Relaxed structures from a DFT study of SiMe3(OEt) adsorbed on bare θ-TaN(0001), ending in Ta

They can include metastable forms and reference structures, such as a clean host or a free molecule. Learned potentials proposed many of the starting structures, and made any amorphous part.

A slab (C5H14N36OSiTa48), relaxed in r2SCAN+rVV10 with the first 36 atoms held:
105
Lattice="10.1499 0 0 -5.0749 8.79 0 0 0 33" pbc="T T F"
Ta 0 0 5
Ta 5.075 0 5
Ta 2.537 1.465 5
Ta 7.612 1.465 5
Ta 0 2.93 5
Ta 5.075 2.93 5
Ta -2.537 4.395 5
Ta 2.537 4.395 5
Ta 0 5.86 5
Ta 5.075 5.86 5
Ta -2.537 7.325 5
Ta 2.537 7.325 5
N 3.383 0 6.44
N 8.458 0 6.44
N 0.846 1.465 6.44
N 5.921 1.465 6.44
N -1.692 2.93 6.44
N 3.383 2.93 6.44
N 0.846 4.395 6.44
N 5.921 4.395 6.44
N -1.692 5.86 6.44
N 3.383 5.86 6.44
N -4.229 7.325 6.44
N 0.846 7.325 6.44
Ta 0 0 7.88
Ta 5.075 0 7.88
Ta 2.537 1.465 7.88
Ta 7.612 1.465 7.88
Ta 0 2.93 7.88
Ta 5.075 2.93 7.88
Ta -2.537 4.395 7.88
Ta 2.537 4.395 7.88
Ta 0 5.86 7.88
Ta 5.075 5.86 7.88
Ta -2.537 7.325 7.88
Ta 2.537 7.325 7.88
N 3.383 -0.001 9.321
N 8.456 0.003 9.322
N 0.843 1.467 9.322
N 5.924 1.465 9.323
N 3.383 2.929 9.319
N 8.457 2.929 9.329
N 0.843 4.391 9.322
N 5.925 4.394 9.323
N -1.694 5.855 9.323
N 3.382 5.859 9.321
N -4.229 7.324 9.318
N 0.845 7.324 9.319
Ta -0.003 0.004 10.763
Ta 5.078 0 10.764
Ta 2.537 1.467 10.763
Ta 7.613 1.467 10.781
Ta -0.003 2.93 10.781
Ta 5.081 2.93 10.767
Ta -2.537 4.393 10.785
Ta 2.535 4.392 10.764
Ta -0.003 5.855 10.766
Ta 5.077 5.859 10.764
Ta -2.538 7.322 10.764
Ta 2.535 7.327 10.763
N 3.385 0 12.162
N 0.847 1.464 12.183
N 5.922 1.463 12.186
N 3.389 2.928 12.17
N 8.457 2.93 12.223
N 0.846 4.391 12.183
N 5.927 4.398 12.186
N -1.698 5.854 12.187
N 3.379 5.856 12.163
N 0.842 7.32 12.171
N 5.917 7.325 12.161
N 3.38 8.788 12.183
Ta 5.052 0.005 13.636
Ta 2.553 1.441 13.633
Ta 5.041 2.934 13.626
Ta 2.546 4.411 13.635
Ta 0.013 5.893 13.623
Ta 5.048 5.871 13.635
Ta 2.546 7.299 13.63
Ta -2.54 7.353 13.635
Ta 5.094 8.745 13.619
Ta 7.624 1.452 13.704
Ta 0.011 2.912 13.701
Ta -2.545 4.412 13.754
H 1.08 2.799 15.433
H 7.153 0.558 15.494
O -2.451 4.313 15.899
C 7.551 1.239 16.318
C 0.295 2.843 16.267
Si -1.611 2.86 16.306
H -2.788 6.295 16.272
H 5.157 5.145 16.414
H 0.547 1.944 16.84
H 0.606 3.724 16.833
C -2.888 5.358 16.829
H 8.175 0.542 16.886
H 6.648 1.457 16.895
C 5.84 5.141 17.27
H -2.191 5.373 17.665
H 5.716 4.191 17.792
H 5.543 5.949 17.942
C -1.648 3.034 18.224
H -1.224 2.119 18.647
H 7.494 3.134 18.633
H -1.044 3.861 18.604

A slab (C5H14N36OSiTa48), relaxed in r2SCAN+rVV10 with the first 36 atoms held:
105
Lattice="10.1499 0 0 -5.0749 8.79 0 0 0 33" pbc="T T F"
Ta 0 0 5
Ta 5.075 0 5
Ta 2.537 1.465 5
Ta 7.612 1.465 5
Ta 0 2.93 5
Ta 5.075 2.93 5
Ta -2.537 4.395 5
Ta 2.537 4.395 5
Ta 0 5.86 5
Ta 5.075 5.86 5
Ta -2.537 7.325 5
Ta 2.537 7.325 5
N 3.383 0 6.44
N 8.458 0 6.44
N 0.846 1.465 6.44
N 5.921 1.465 6.44
N -1.692 2.93 6.44
N 3.383 2.93 6.44
N 0.846 4.395 6.44
N 5.921 4.395 6.44
N -1.692 5.86 6.44
N 3.383 5.86 6.44
N -4.229 7.325 6.44
N 0.846 7.325 6.44
Ta 0 0 7.88
Ta 5.075 0 7.88
Ta 2.537 1.465 7.88
Ta 7.612 1.465 7.88
Ta 0 2.93 7.88
Ta 5.075 2.93 7.88
Ta -2.537 4.395 7.88
Ta 2.537 4.395 7.88
Ta 0 5.86 7.88
Ta 5.075 5.86 7.88
Ta -2.537 7.325 7.88
Ta 2.537 7.325 7.88
N 8.458 0 9.321
N 0.845 1.464 9.32
N 5.92 1.465 9.32
N -1.694 2.934 9.325
N 3.383 2.929 9.321
N 0.844 4.395 9.321
N 5.924 4.395 9.326
N -1.695 5.858 9.329
N 3.384 5.859 9.321
N -4.227 7.323 9.324
N 0.844 7.323 9.321
N -1.694 8.786 9.322
Ta 0.002 0.001 10.767
Ta 2.537 1.463 10.763
Ta 7.611 1.468 10.765
Ta -0.002 2.934 10.766
Ta 5.078 2.929 10.767
Ta 2.538 4.395 10.763
Ta 7.61 4.396 10.79
Ta -0.003 5.859 10.772
Ta 5.081 5.86 10.771
Ta -2.539 7.321 10.78
Ta 2.538 7.325 10.762
Ta -0.002 8.787 10.763
N 8.457 0.001 12.165
N 0.843 1.47 12.169
N 5.918 1.46 12.167
N -1.696 2.937 12.193
N 3.384 2.925 12.165
N 0.848 4.396 12.173
N 5.924 4.39 12.195
N -1.7 5.856 12.214
N 3.387 5.859 12.168
N -4.228 7.327 12.188
N 0.847 7.321 12.172
N -1.696 8.783 12.181
Ta 5.083 0.009 13.622
Ta 10.128 0.011 13.641
Ta 7.622 1.44 13.63
Ta 2.543 1.476 13.629
Ta 0.016 2.908 13.63
Ta 5.045 2.917 13.638
Ta 2.545 4.388 13.639
Ta 0.027 5.86 13.64
Ta 5.028 5.861 13.633
Ta 2.539 7.327 13.636
Ta -2.534 7.351 13.698
Ta 7.619 4.38 13.767
H -3.459 7.062 15.757
H -1.746 7.734 15.83
H 7.643 2.271 16.031
O 7.586 4.328 16.062
H 5.23 3.031 16.316
H 0.435 5.831 16.31
C -2.546 7.202 16.394
C 7.345 3.054 16.741
Si -1.953 5.58 17.064
C 5.912 2.897 17.164
C -0.107 5.444 17.184
H -2.876 7.913 17.156
H 0.22 4.41 17.321
H 5.759 1.886 17.547
H 8.037 2.979 17.585
H 5.627 3.616 17.932
H 0.241 6.028 18.043
C -2.682 5.41 18.777
H 6.389 5.569 18.78
H -2.468 4.466 19.281
H -2.237 6.206 19.383

A slab (C5H14N36OSiTa48), relaxed in r2SCAN+rVV10 with the first 36 atoms held:
105
Lattice="10.1499 0 0 -5.0749 8.79 0 0 0 33" pbc="T T F"
Ta 0 0 5
Ta 5.075 0 5
Ta 2.537 1.465 5
Ta 7.612 1.465 5
Ta 0 2.93 5
Ta 5.075 2.93 5
Ta -2.537 4.395 5
Ta 2.537 4.395 5
Ta 0 5.86 5
Ta 5.075 5.86 5
Ta -2.537 7.325 5
Ta 2.537 7.325 5
N 3.383 0 6.44
N 8.458 0 6.44
N 0.846 1.465 6.44
N 5.921 1.465 6.44
N -1.692 2.93 6.44
N 3.383 2.93 6.44
N 0.846 4.395 6.44
N 5.921 4.395 6.44
N -1.692 5.86 6.44
N 3.383 5.86 6.44
N -4.229 7.325 6.44
N 0.846 7.325 6.44
Ta 0 0 7.88
Ta 5.075 0 7.88
Ta 2.537 1.465 7.88
Ta 7.612 1.465 7.88
Ta 0 2.93 7.88
Ta 5.075 2.93 7.88
Ta -2.537 4.395 7.88
Ta 2.537 4.395 7.88
Ta 0 5.86 7.88
Ta 5.075 5.86 7.88
Ta -2.537 7.325 7.88
Ta 2.537 7.325 7.88
N 8.456 0.003 9.322
N 0.844 1.465 9.321
N 5.923 1.465 9.324
N 3.383 2.929 9.321
N 8.454 2.93 9.329
N 0.844 4.393 9.321
N 5.924 4.394 9.326
N -1.694 5.855 9.325
N 3.384 5.859 9.321
N 0.845 7.324 9.32
N 5.921 7.323 9.32
N -1.692 8.789 9.321
Ta -0.001 0.003 10.764
Ta 5.076 -0.001 10.766
Ta 2.538 1.465 10.763
Ta 7.61 1.468 10.779
Ta -0.003 2.93 10.772
Ta 5.08 2.93 10.771
Ta 2.538 4.395 10.764
Ta 7.61 4.392 10.79
Ta -0.002 5.856 10.766
Ta 5.078 5.86 10.768
Ta -2.539 7.321 10.765
Ta 2.536 7.327 10.763
N 8.454 0.005 12.182
N 0.847 1.467 12.173
N 5.922 1.461 12.187
N 3.387 2.927 12.167
N 8.449 2.931 12.213
N 0.848 4.392 12.172
N 5.924 4.397 12.196
N -1.696 5.85 12.192
N 3.384 5.861 12.166
N 0.844 7.319 12.169
N 5.917 7.329 12.168
N -1.693 8.784 12.166
Ta 2.542 1.458 13.637
Ta 0.027 2.928 13.639
Ta 5.027 2.926 13.633
Ta 2.542 4.396 13.64
Ta 0.012 5.875 13.628
Ta 5.044 5.873 13.64
Ta -2.529 7.344 13.629
Ta 2.546 7.309 13.629
Ta -5.067 8.777 13.625
Ta -0.021 8.777 13.639
Ta 7.615 1.439 13.698
Ta -2.531 4.408 13.766
H 6.679 1.713 15.721
H 8.401 1.054 15.821
H -2.467 6.5 16.044
O 7.565 4.447 16.07
H 5.242 5.812 16.297
C 7.585 1.573 16.374
H 0.398 2.978 16.38
C -2.799 5.726 16.748
H 7.239 0.851 17.119
Si 8.147 3.191 17.08
C 5.917 5.921 17.154
C -0.161 3.333 17.255
H 0.154 4.365 17.43
H 5.788 6.935 17.538
H -2.119 5.779 17.604
H 5.602 5.207 17.914
H 0.169 2.729 18.106
H 6.277 3.186 18.724
C 7.356 3.341 18.767
H 7.551 4.28 19.288
H 7.772 2.537 19.382

A slab (C5H14N36OSiTa48), relaxed in r2SCAN+rVV10 with the first 36 atoms held:
105
Lattice="10.1499 0 0 -5.0749 8.79 0 0 0 33" pbc="T T F"
Ta 0 0 5
Ta 5.075 0 5
Ta 2.537 1.465 5
Ta 7.612 1.465 5
Ta 0 2.93 5
Ta 5.075 2.93 5
Ta -2.537 4.395 5
Ta 2.537 4.395 5
Ta 0 5.86 5
Ta 5.075 5.86 5
Ta -2.537 7.325 5
Ta 2.537 7.325 5
N 3.383 0 6.44
N 8.458 0 6.44
N 0.846 1.465 6.44
N 5.921 1.465 6.44
N -1.692 2.93 6.44
N 3.383 2.93 6.44
N 0.846 4.395 6.44
N 5.921 4.395 6.44
N -1.692 5.86 6.44
N 3.383 5.86 6.44
N -4.229 7.325 6.44
N 0.846 7.325 6.44
Ta 0 0 7.88
Ta 5.075 0 7.88
Ta 2.537 1.465 7.88
Ta 7.612 1.465 7.88
Ta 0 2.93 7.88
Ta 5.075 2.93 7.88
Ta -2.537 4.395 7.88
Ta 2.537 4.395 7.88
Ta 0 5.86 7.88
Ta 5.075 5.86 7.88
Ta -2.537 7.325 7.88
Ta 2.537 7.325 7.88
N 3.384 0 9.321
N 8.456 0.003 9.325
N 0.844 1.465 9.322
N 5.924 1.465 9.326
N 3.383 2.929 9.321
N 8.455 2.927 9.328
N 0.844 4.393 9.322
N 5.923 4.393 9.323
N -1.693 5.856 9.323
N 3.383 5.859 9.32
N 0.845 7.325 9.321
N 5.92 7.324 9.32
Ta -0.002 0.004 10.767
Ta 5.078 0 10.767
Ta 2.538 1.465 10.764
Ta 7.611 1.466 10.79
Ta -0.003 2.929 10.772
Ta 5.08 2.93 10.771
Ta 2.538 4.395 10.763
Ta 7.611 4.391 10.778
Ta -0.002 5.857 10.765
Ta 5.077 5.861 10.764
Ta -2.538 7.324 10.763
Ta 2.536 7.328 10.765
N 8.454 0.006 12.193
N 0.848 1.466 12.173
N 5.926 1.461 12.196
N 3.386 2.928 12.171
N 8.451 2.926 12.208
N 0.846 4.39 12.173
N 5.924 4.397 12.184
N -1.695 5.856 12.182
N 3.382 5.86 12.166
N -4.232 7.329 12.168
N 0.841 7.319 12.168
N -1.69 8.786 12.168
Ta 2.542 1.461 13.641
Ta 0.027 2.932 13.636
Ta 5.041 2.929 13.636
Ta 2.539 4.397 13.638
Ta 0.004 5.875 13.633
Ta 5.058 5.861 13.63
Ta -2.534 7.337 13.628
Ta 2.544 7.299 13.626
Ta -5.061 8.766 13.636
Ta -0.023 8.785 13.634
Ta -2.539 4.417 13.695
Ta 7.622 1.448 13.771
H 6.815 4.642 15.748
H -1.534 4.24 15.863
O 7.706 1.397 16.088
H 2.283 8.153 16.054
H 4.775 8.494 16.279
C 7.649 4.279 16.405
H 4.78 2.76 16.558
C 7.783 0.094 16.756
H -2.384 5.076 17.146
Si 7.199 2.644 17.15
C 4.115 8.537 17.153
C 5.371 2.488 17.44
H 7.111 0.11 17.621
H 4.123 7.54 17.602
H 5.076 1.474 17.716
H 9.606 0.462 17.861
H 5.071 3.159 18.251
H -0.95 2.627 18.627
C 8.124 2.496 18.765
H 7.955 1.562 19.302
H 7.778 3.309 19.41

A slab (C5H14N36OSiTa48), relaxed in r2SCAN+rVV10 with the first 36 atoms held:
105
Lattice="10.1499 0 0 -5.0749 8.79 0 0 0 33" pbc="T T F"
Ta 0 0 5
Ta 5.075 0 5
Ta 2.537 1.465 5
Ta 7.612 1.465 5
Ta 0 2.93 5
Ta 5.075 2.93 5
Ta -2.537 4.395 5
Ta 2.537 4.395 5
Ta 0 5.86 5
Ta 5.075 5.86 5
Ta -2.537 7.325 5
Ta 2.537 7.325 5
N 3.383 0 6.44
N 8.458 0 6.44
N 0.846 1.465 6.44
N 5.921 1.465 6.44
N -1.692 2.93 6.44
N 3.383 2.93 6.44
N 0.846 4.395 6.44
N 5.921 4.395 6.44
N -1.692 5.86 6.44
N 3.383 5.86 6.44
N -4.229 7.325 6.44
N 0.846 7.325 6.44
Ta 0 0 7.88
Ta 5.075 0 7.88
Ta 2.537 1.465 7.88
Ta 7.612 1.465 7.88
Ta 0 2.93 7.88
Ta 5.075 2.93 7.88
Ta -2.537 4.395 7.88
Ta 2.537 4.395 7.88
Ta 0 5.86 7.88
Ta 5.075 5.86 7.88
Ta -2.537 7.325 7.88
Ta 2.537 7.325 7.88
N 8.457 0 9.321
N 0.845 1.465 9.318
N 5.92 1.465 9.325
N 3.385 2.931 9.321
N 8.455 2.931 9.326
N 0.845 4.396 9.323
N 5.924 4.393 9.326
N -1.696 5.857 9.329
N 3.384 5.861 9.321
N -4.226 7.323 9.324
N 0.845 7.323 9.322
N -1.693 8.785 9.322
Ta 0.003 0.002 10.761
Ta 2.538 1.462 10.757
Ta 7.611 1.468 10.77
Ta -0.001 2.933 10.763
Ta 5.076 2.928 10.774
Ta 2.54 4.396 10.762
Ta 7.611 4.393 10.786
Ta -0.005 5.858 10.772
Ta 5.079 5.859 10.769
Ta -2.54 7.319 10.777
Ta 2.538 7.329 10.764
Ta -0.003 8.786 10.766
N 8.467 0.008 12.174
N 0.844 1.473 12.172
N 5.91 1.454 12.203
N 3.381 2.925 12.17
N 8.456 2.932 12.19
N 0.858 4.378 12.174
N 5.928 4.39 12.194
N -1.71 5.852 12.229
N 3.385 5.865 12.178
N -4.231 7.332 12.185
N 0.853 7.329 12.165
N -1.706 8.787 12.17
Ta 10.14 0.011 13.628
Ta 2.532 1.483 13.608
Ta 0.008 2.907 13.63
Ta 2.547 4.382 13.634
Ta 0.028 5.864 13.619
Ta 5.063 5.859 13.63
Ta 2.561 7.315 13.634
Ta -0.008 8.757 13.638
Ta 7.634 1.449 13.666
Ta 5.058 2.932 13.658
Ta -2.543 7.374 13.704
Ta 7.592 4.362 13.752
H 1.706 5.85 14.677
C 6.013 1.355 15.104
H 7.067 1.294 15.567
H -3.172 8.086 15.691
Si -1.496 5.989 15.81
O -2.526 4.596 15.916
H 5.411 1.292 16.015
C -2.606 7.415 16.395
H 5.134 3.794 16.557
H 7.447 2.825 16.922
H -3.389 6.997 17.033
H -1.98 8.101 16.97
C 7.221 3.878 17.099
H 0.286 4.828 17.111
H 0.51 6.58 17.122
C -0.232 5.784 17.191
C 5.759 4.091 17.404
H 5.542 5.138 17.624
H -2.298 4.225 17.92
H -0.722 5.855 18.168
H 5.474 3.49 18.271

A slab (C5H14N36OSiTa48), relaxed in rev-vdW-DF2 with the first 36 atoms held:
105
Lattice="10.1844 0 0 -5.0922 8.8199 0 0 0 33.1122" pbc="T T F"
Ta 0 0 5.017
Ta 5.092 0 5.017
Ta 2.546 1.47 5.017
Ta 7.638 1.47 5.017
Ta 0 2.94 5.017
Ta 5.092 2.94 5.017
Ta -2.546 4.41 5.017
Ta 2.546 4.41 5.017
Ta 0 5.88 5.017
Ta 5.092 5.88 5.017
Ta -2.546 7.35 5.017
Ta 2.546 7.35 5.017
N 3.394 0 6.462
N 8.487 0 6.462
N 0.849 1.47 6.462
N 5.941 1.47 6.462
N -1.698 2.94 6.462
N 3.395 2.94 6.462
N 0.849 4.41 6.462
N 5.941 4.41 6.462
N -1.698 5.88 6.462
N 3.394 5.88 6.462
N -4.243 7.35 6.462
N 0.849 7.35 6.462
Ta 0 0 7.907
Ta 5.092 0 7.907
Ta 2.546 1.47 7.907
Ta 7.638 1.47 7.907
Ta 0 2.94 7.907
Ta 5.092 2.94 7.907
Ta -2.546 4.41 7.907
Ta 2.546 4.41 7.907
Ta 0 5.88 7.907
Ta 5.092 5.88 7.907
Ta -2.546 7.35 7.907
Ta 2.546 7.35 7.907
N 3.395 -0.001 9.353
N 8.486 0.002 9.354
N 0.846 1.472 9.354
N 5.943 1.47 9.354
N -1.698 2.941 9.36
N 3.394 2.94 9.352
N 0.846 4.407 9.354
N 5.945 4.409 9.356
N -1.699 5.876 9.356
N 3.394 5.879 9.353
N -4.243 7.349 9.351
N 0.848 7.349 9.352
Ta -0.002 0.003 10.801
Ta 5.094 0 10.801
Ta 2.545 1.471 10.8
Ta 7.638 1.472 10.813
Ta -0.003 2.941 10.814
Ta 5.097 2.941 10.804
Ta -2.545 4.408 10.821
Ta 2.544 4.409 10.801
Ta -0.002 5.876 10.803
Ta 5.095 5.879 10.801
Ta -2.546 7.347 10.801
Ta 2.545 7.351 10.8
N 8.483 0.002 12.224
N 0.848 1.472 12.225
N 5.944 1.468 12.224
N 3.398 2.938 12.209
N 0.847 4.405 12.223
N 5.95 4.411 12.231
N -1.703 5.871 12.231
N 3.393 5.877 12.204
N 0.847 7.346 12.211
N 5.938 7.35 12.206
N -1.697 8.818 12.203
N -1.7 2.943 12.258
Ta 5.075 0.001 13.681
Ta 2.557 1.454 13.675
Ta 7.641 1.458 13.724
Ta 0.014 2.929 13.725
Ta 5.059 2.94 13.672
Ta 2.554 4.418 13.679
Ta 0.016 5.906 13.669
Ta 5.065 5.888 13.678
Ta 2.554 7.334 13.674
Ta -2.543 7.375 13.677
Ta 5.104 8.791 13.667
Ta -2.552 4.42 13.796
H 0.823 2.664 15.646
H 7.354 0.706 15.681
O -2.467 4.372 16.009
H -2.744 6.404 16.199
H 5.18 5.332 16.411
C 0.17 2.921 16.54
C 7.515 1.387 16.573
Si -1.699 2.986 16.696
C -2.887 5.516 16.84
H 0.59 3.857 16.94
H 6.502 1.565 16.971
H 0.465 2.095 17.216
H 8.036 0.687 17.253
C 5.859 5.395 17.28
H -2.192 5.597 17.686
H 5.687 4.504 17.901
H 5.582 6.289 17.858
C -1.821 3.285 18.574
H 7.335 3.427 18.935
H -1.211 4.13 18.927
H 8.757 2.383 19.07

A slab (C5H14N36OSiTa48), relaxed in vdW-DF2 with the first 36 atoms held:
105
Lattice="10.427 0 0 -5.2135 9.03 0 0 0 33.9009" pbc="T T F"
Ta 0 0 5.136
Ta 5.214 0 5.136
Ta 2.606 1.505 5.136
Ta 7.82 1.505 5.136
Ta 0 3.01 5.136
Ta 5.214 3.01 5.136
Ta -2.606 4.515 5.136
Ta 2.606 4.515 5.136
Ta 0 6.02 5.136
Ta 5.213 6.02 5.136
Ta -2.606 7.525 5.136
Ta 2.606 7.525 5.136
N 3.475 0 6.616
N 8.689 0 6.616
N 0.869 1.505 6.616
N 6.083 1.505 6.616
N -1.738 3.01 6.616
N 3.475 3.01 6.616
N 0.869 4.515 6.616
N 6.083 4.515 6.616
N -1.738 6.02 6.616
N 3.475 6.02 6.616
N -4.345 7.525 6.616
N 0.869 7.525 6.616
Ta 0 0 8.095
Ta 5.214 0 8.095
Ta 2.606 1.505 8.095
Ta 7.82 1.505 8.095
Ta 0 3.01 8.095
Ta 5.214 3.01 8.095
Ta -2.606 4.515 8.095
Ta 2.606 4.515 8.095
Ta 0 6.02 8.095
Ta 5.213 6.02 8.095
Ta -2.606 7.525 8.095
Ta 2.606 7.525 8.095
N 8.688 0 9.575
N 0.868 1.505 9.575
N 6.082 1.505 9.576
N -1.74 3.013 9.581
N 3.476 3.01 9.575
N 0.867 4.514 9.576
N 6.086 4.514 9.581
N -1.74 6.016 9.581
N 3.476 6.019 9.575
N -4.344 7.523 9.575
N 0.868 7.524 9.576
N -1.738 9.029 9.576
Ta 0 0.001 11.059
Ta 5.213 0 11.061
Ta 2.607 1.505 11.059
Ta 7.819 1.508 11.064
Ta -0.002 3.013 11.064
Ta 5.216 3.01 11.064
Ta -2.607 4.515 11.085
Ta 2.607 4.515 11.061
Ta -0.001 6.018 11.064
Ta 5.217 6.02 11.063
Ta -2.608 7.522 11.063
Ta 2.607 7.525 11.059
N 8.686 0.001 12.496
N 0.866 1.506 12.496
N 6.081 1.502 12.499
N 3.477 3.008 12.496
N 8.684 3.016 12.525
N 0.871 4.513 12.498
N 6.09 4.513 12.522
N -1.741 6.011 12.521
N 3.477 6.018 12.494
N 0.867 7.522 12.496
N 6.079 7.526 12.496
N -1.74 9.027 12.493
Ta 2.605 1.5 14.014
Ta 7.824 1.488 14.012
Ta 0.012 2.993 14.014
Ta 5.192 3.007 14.013
Ta 2.608 4.512 14.018
Ta 0.014 6.036 14.012
Ta 5.186 6.022 14.009
Ta -2.601 7.547 14.008
Ta 2.606 7.523 14.014
Ta -0.003 9.027 14.02
Ta 5.21 9.026 14.01
Ta -2.604 4.509 14.142
H -2.838 6.688 16.528
H 0.127 2.648 16.797
O -2.566 4.651 16.79
H 7.714 1.308 16.881
H 5.309 5.69 16.903
C -3.006 5.965 17.33
C -0.123 3.216 17.699
H 0.421 4.163 17.661
C 5.954 5.962 17.744
C 7.471 1.886 17.777
H 6.394 2.074 17.766
Si -1.972 3.482 17.93
H 5.67 6.966 18.074
H -2.351 6.247 18.156
H 0.263 2.639 18.548
H 7.696 1.245 18.638
H 5.758 5.26 18.555
C -2.195 4.118 19.704
H -1.611 5.017 19.917
H 7.194 4.312 19.978
H -1.825 3.332 20.371

A slab (C5H14N36OSiTa48), relaxed in rev-vdW-DF2 with the first 36 atoms held:
105
Lattice="10.1844 0 0 -5.0922 8.8199 0 0 0 33.1122" pbc="T T F"
Ta 0 0 5.017
Ta 5.092 0 5.017
Ta 2.546 1.47 5.017
Ta 7.638 1.47 5.017
Ta 0 2.94 5.017
Ta 5.092 2.94 5.017
Ta -2.546 4.41 5.017
Ta 2.546 4.41 5.017
Ta 0 5.88 5.017
Ta 5.092 5.88 5.017
Ta -2.546 7.35 5.017
Ta 2.546 7.35 5.017
N 3.394 0 6.462
N 8.487 0 6.462
N 0.849 1.47 6.462
N 5.941 1.47 6.462
N -1.698 2.94 6.462
N 3.395 2.94 6.462
N 0.849 4.41 6.462
N 5.941 4.41 6.462
N -1.698 5.88 6.462
N 3.394 5.88 6.462
N -4.243 7.35 6.462
N 0.849 7.35 6.462
Ta 0 0 7.907
Ta 5.092 0 7.907
Ta 2.546 1.47 7.907
Ta 7.638 1.47 7.907
Ta 0 2.94 7.907
Ta 5.092 2.94 7.907
Ta -2.546 4.41 7.907
Ta 2.546 4.41 7.907
Ta 0 5.88 7.907
Ta 5.092 5.88 7.907
Ta -2.546 7.35 7.907
Ta 2.546 7.35 7.907
N 8.486 0 9.352
N 0.848 1.47 9.351
N 5.94 1.471 9.356
N 3.396 2.941 9.352
N 8.484 2.941 9.357
N 0.847 4.411 9.354
N 5.944 4.409 9.358
N -1.701 5.877 9.361
N 3.396 5.881 9.353
N -4.24 7.348 9.355
N 0.848 7.348 9.354
N -1.699 8.816 9.354
Ta 0.002 0.002 10.797
Ta 2.547 1.468 10.795
Ta 7.637 1.472 10.805
Ta -0.002 2.943 10.8
Ta 5.093 2.939 10.809
Ta 2.548 4.412 10.798
Ta 7.637 4.408 10.821
Ta -0.005 5.878 10.807
Ta 5.096 5.88 10.806
Ta -2.548 7.345 10.813
Ta 2.547 7.354 10.8
Ta -0.003 8.817 10.802
N 8.494 0.007 12.215
N 0.847 1.476 12.213
N 5.93 1.461 12.242
N 3.392 2.937 12.212
N 8.482 2.942 12.233
N 0.86 4.392 12.214
N 5.952 4.406 12.236
N 3.398 5.885 12.218
N -4.242 7.358 12.226
N 0.857 7.355 12.206
N -1.71 8.819 12.213
N -1.716 5.872 12.27
Ta 10.175 0.008 13.671
Ta 2.536 1.489 13.654
Ta 7.656 1.454 13.707
Ta 0.006 2.918 13.675
Ta 5.075 2.948 13.697
Ta 2.554 4.401 13.679
Ta 0.03 5.886 13.662
Ta 5.085 5.878 13.674
Ta 2.568 7.338 13.676
Ta -2.551 7.398 13.744
Ta -0.007 8.79 13.677
Ta 7.619 4.383 13.796
H 1.711 5.871 14.74
C 6.011 1.39 15.146
H 7.071 1.307 15.614
H -3.179 8.121 15.743
Si -1.458 6.045 15.866
O -2.493 4.627 15.962
H 5.405 1.37 16.066
C -2.596 7.462 16.456
H 5.179 3.919 16.652
H 7.472 2.835 16.943
H -1.972 8.169 17.024
C 7.288 3.899 17.149
H -3.374 7.033 17.107
H 0.346 4.902 17.182
H 0.516 6.673 17.223
C -0.207 5.847 17.275
C 5.839 4.159 17.501
H 5.668 5.211 17.774
H -2.224 4.205 17.965
H -0.713 5.887 18.254
H 5.55 3.53 18.358

A slab (C5H14N36OSiTa48), relaxed in vdW-DF2 with the first 36 atoms held:
105
Lattice="10.427 0 0 -5.2135 9.03 0 0 0 33.9009" pbc="T T F"
Ta 0 0 5.136
Ta 5.214 0 5.136
Ta 2.606 1.505 5.136
Ta 7.82 1.505 5.136
Ta 0 3.01 5.136
Ta 5.214 3.01 5.136
Ta -2.606 4.515 5.136
Ta 2.606 4.515 5.136
Ta 0 6.02 5.136
Ta 5.213 6.02 5.136
Ta -2.606 7.525 5.136
Ta 2.606 7.525 5.136
N 3.475 0 6.616
N 8.689 0 6.616
N 0.869 1.505 6.616
N 6.083 1.505 6.616
N -1.738 3.01 6.616
N 3.475 3.01 6.616
N 0.869 4.515 6.616
N 6.083 4.515 6.616
N -1.738 6.02 6.616
N 3.475 6.02 6.616
N -4.345 7.525 6.616
N 0.869 7.525 6.616
Ta 0 0 8.095
Ta 5.214 0 8.095
Ta 2.606 1.505 8.095
Ta 7.82 1.505 8.095
Ta 0 3.01 8.095
Ta 5.214 3.01 8.095
Ta -2.606 4.515 8.095
Ta 2.606 4.515 8.095
Ta 0 6.02 8.095
Ta 5.213 6.02 8.095
Ta -2.606 7.525 8.095
Ta 2.606 7.525 8.095
N 8.688 0.001 9.575
N 0.868 1.505 9.573
N 6.082 1.505 9.579
N 3.477 3.011 9.575
N 8.686 3.01 9.581
N 0.867 4.516 9.577
N 6.086 4.513 9.581
N -1.74 6.016 9.584
N 3.476 6.021 9.576
N -4.342 7.523 9.577
N 0.868 7.523 9.576
N -1.738 9.027 9.575
Ta 0.001 0.003 11.055
Ta 2.608 1.505 11.052
Ta 7.819 1.506 11.066
Ta -0.002 3.014 11.06
Ta 5.215 3.009 11.068
Ta 2.608 4.519 11.057
Ta 7.82 4.51 11.083
Ta -0.005 6.017 11.067
Ta 5.217 6.021 11.063
Ta -2.607 7.519 11.067
Ta 2.607 7.53 11.059
Ta -0.003 9.026 11.059
N 3.464 -0.001 12.49
N 8.696 0.008 12.505
N 0.868 1.511 12.494
N 6.07 1.495 12.531
N 3.472 3.012 12.497
N 8.682 3.005 12.522
N 0.878 4.504 12.504
N 6.093 4.511 12.521
N 3.478 6.027 12.502
N -4.342 7.535 12.504
N 0.872 7.527 12.494
N -1.75 6.005 12.552
Ta 0.007 0.003 14.006
Ta 2.587 1.513 13.988
Ta 7.847 1.487 14.045
Ta 0.008 2.976 14.006
Ta 5.193 3.028 14.026
Ta 2.614 4.495 14.007
Ta 0.008 6.039 14.01
Ta 5.209 6.018 14.005
Ta 2.638 7.514 14.005
Ta -2.604 7.578 14.033
Ta -0.003 9.005 14.014
Ta 7.794 4.488 14.145
H 1.753 6.009 15.031
C 6.129 1.441 15.509
H 7.171 1.379 15.976
H 5.516 1.449 16.414
O -2.519 4.768 16.365
Si -1.419 6.166 16.383
H -3.214 7.997 16.821
H 5.295 4.202 17.088
C -2.381 7.522 17.343
H 7.503 2.995 17.357
H 0.424 4.741 17.39
C 7.41 4.06 17.568
C -0.032 5.703 17.625
H 0.752 6.463 17.604
H -1.676 8.307 17.63
C 5.973 4.446 17.908
H 5.885 5.513 18.119
H -2.781 7.068 18.258
H -2.337 4.307 18.385
H -0.445 5.671 18.64
H 5.656 3.89 18.796
